Relaxed structures: Ba2CPNIBr

In Ba2CPNIBr, every Ba atom was replaced by Ca, Sr or Pb. Each began in the structure of Ba2CPNIBr, and the atoms and the lattice relaxed within its symmetry.

Ba2CPNIBr (Pm), relaxed in r2SCAN (VASP):
{"group": "Pm", "cell": {"a": 8.453, "b": 5.1, "c": 10.73, "beta": 97.65}, "sites": [["Ba", "1a", 0.2406, 0, 0.3167], ["Ba", "1a", 0.7571, 0, 0.6814], ["Ba", "1b", 0.2369, 0.5, 0.7854], ["Ba", "1b", 0.7923, 0.5, 0.1589], ["Br", "1a", 0.3597, 0, 0.6283], ["Br", "1b", 0.6384, 0.5, 0.8542], ["C", "1a", 0.9974, 0, 0.0243], ["C", "1b", 0.9738, 0.5, 0.5325], ["I", "1a", 0.6606, 0, 0.3562], ["I", "1b", 0.3501, 0.5, 0.1192], ["N", "1a", 0.9513, 0, 0.1265], ["N", "1b", 0.9122, 0.5, 0.6278], ["P", "1a", 0.0641, 0, 0.8851], ["P", "1b", 0.0655, 0.5, 0.4038]]}

Ba2CPNIBr (Pm), relaxed in PBEsol (VASP):
{"group": "Pm", "cell": {"a": 8.307, "b": 5.039, "c": 10.542, "beta": 98.22}, "sites": [["Ba", "1a", 0.2412, 0, 0.3146], ["Ba", "1a", 0.7569, 0, 0.683], ["Ba", "1b", 0.2373, 0.5, 0.7817], ["Ba", "1b", 0.7899, 0.5, 0.16], ["Br", "1a", 0.3596, 0, 0.6266], ["Br", "1b", 0.6377, 0.5, 0.8545], ["C", "1a", 0.998, 0, 0.0245], ["C", "1b", 0.9717, 0.5, 0.5333], ["I", "1a", 0.6619, 0, 0.3562], ["I", "1b", 0.35, 0.5, 0.1184], ["N", "1a", 0.9482, 0, 0.1278], ["N", "1b", 0.9073, 0.5, 0.6297], ["P", "1a", 0.0713, 0, 0.8851], ["P", "1b", 0.0691, 0.5, 0.4046]]}

Ca2CPNIBr (Pm), relaxed in PBEsol (VASP):
{"group": "Pm", "cell": {"a": 8.372, "b": 4.184, "c": 10.37, "beta": 91.95}, "sites": [["Br", "1a", 0.3086, 0, 0.6323], ["Br", "1b", 0.6346, 0.5, 0.825], ["C", "1a", 0.9477, 0, 0.0104], ["C", "1b", 0.9878, 0.5, 0.5024], ["Ca", "1a", 0.2871, 0, 0.3501], ["Ca", "1a", 0.819, 0, 0.6909], ["Ca", "1b", 0.283, 0.5, 0.8247], ["Ca", "1b", 0.7726, 0.5, 0.1898], ["I", "1a", 0.6543, 0, 0.4032], ["I", "1b", 0.3914, 0.5, 0.1302], ["N", "1a", 0.854, 0, 0.0965], ["N", "1b", 0.9297, 0.5, 0.6072], ["P", "1a", 0.0686, 0, 0.8844], ["P", "1b", 0.0617, 0.5, 0.353]]}

Sr2CPNIBr (Pm), relaxed in PBEsol (VASP):
{"group": "Pm", "cell": {"a": 7.928, "b": 4.732, "c": 10.452, "beta": 98.19}, "sites": [["Br", "1a", 0.3558, 0, 0.6268], ["Br", "1b", 0.6437, 0.5, 0.8601], ["C", "1a", 0.9929, 0, 0.0214], ["C", "1b", 0.9789, 0.5, 0.5297], ["I", "1a", 0.6592, 0, 0.3666], ["I", "1b", 0.3504, 0.5, 0.1175], ["N", "1a", 0.9409, 0, 0.1256], ["N", "1b", 0.9186, 0.5, 0.6302], ["P", "1a", 0.0681, 0, 0.8803], ["P", "1b", 0.0653, 0.5, 0.3927], ["Sr", "1a", 0.2409, 0, 0.3121], ["Sr", "1a", 0.7585, 0, 0.6846], ["Sr", "1b", 0.2424, 0.5, 0.7878], ["Sr", "1b", 0.7846, 0.5, 0.1645]]}

Pb2CPNIBr (Pm), relaxed in PBEsol (VASP):
{"group": "Pm", "cell": {"a": 8.519, "b": 4.315, "c": 10.682, "beta": 94.17}, "sites": [["Br", "1a", 0.3391, 0, 0.6292], ["Br", "1b", 0.6678, 0.5, 0.8671], ["C", "1a", 0.9791, 0, 0.9983], ["C", "1b", 0.97, 0.5, 0.5051], ["I", "1a", 0.6653, 0, 0.3737], ["I", "1b", 0.3445, 0.5, 0.1275], ["N", "1a", 0.9221, 0, 0.0972], ["N", "1b", 0.9143, 0.5, 0.6045], ["P", "1a", 0.0565, 0, 0.8548], ["P", "1b", 0.048, 0.5, 0.3617], ["Pb", "1a", 0.2632, 0, 0.3573], ["Pb", "1a", 0.776, 0, 0.6983], ["Pb", "1b", 0.2722, 0.5, 0.8397], ["Pb", "1b", 0.782, 0.5, 0.1856]]}

Sr2CPNIBr (Pm), held on the lattice of Ba2CPNIBr, relaxed in r2SCAN (VASP):
{"group": "Pm", "cell": {"a": 8.45, "b": 5.098, "c": 10.733, "beta": 97.63}, "sites": [["Br", "1a", 0.3554, 0, 0.6405], ["Br", "1b", 0.6478, 0.5, 0.8539], ["C", "1a", 0.9879, 0, 0.0182], ["C", "1b", 0.9909, 0.5, 0.5237], ["I", "1a", 0.654, 0, 0.3684], ["I", "1b", 0.3536, 0.5, 0.1231], ["N", "1a", 0.9393, 0, 0.1193], ["N", "1b", 0.9407, 0.5, 0.6235], ["P", "1a", 0.0587, 0, 0.8791], ["P", "1b", 0.0675, 0.5, 0.386], ["Sr", "1a", 0.2328, 0, 0.3135], ["Sr", "1a", 0.756, 0, 0.6906], ["Sr", "1b", 0.2257, 0.5, 0.7915], ["Sr", "1b", 0.7896, 0.5, 0.1686]]}

Sr2CPNIBr (Pm), held on the lattice of Ba2CPNIBr, relaxed in PBEsol (VASP):
{"group": "Pm", "cell": {"a": 8.306, "b": 5.039, "c": 10.542, "beta": 98.22}, "sites": [["Br", "1a", 0.3569, 0, 0.638], ["Br", "1b", 0.6455, 0.5, 0.8558], ["C", "1a", 0.992, 0, 0.019], ["C", "1b", 0.9863, 0.5, 0.5253], ["I", "1a", 0.6544, 0, 0.3649], ["I", "1b", 0.3517, 0.5, 0.1239], ["N", "1a", 0.9423, 0, 0.1222], ["N", "1b", 0.9325, 0.5, 0.6262], ["P", "1a", 0.0653, 0, 0.878], ["P", "1b", 0.0686, 0.5, 0.3873], ["Sr", "1a", 0.2306, 0, 0.3119], ["Sr", "1a", 0.7571, 0, 0.6892], ["Sr", "1b", 0.2297, 0.5, 0.7902], ["Sr", "1b", 0.787, 0.5, 0.1682]]}
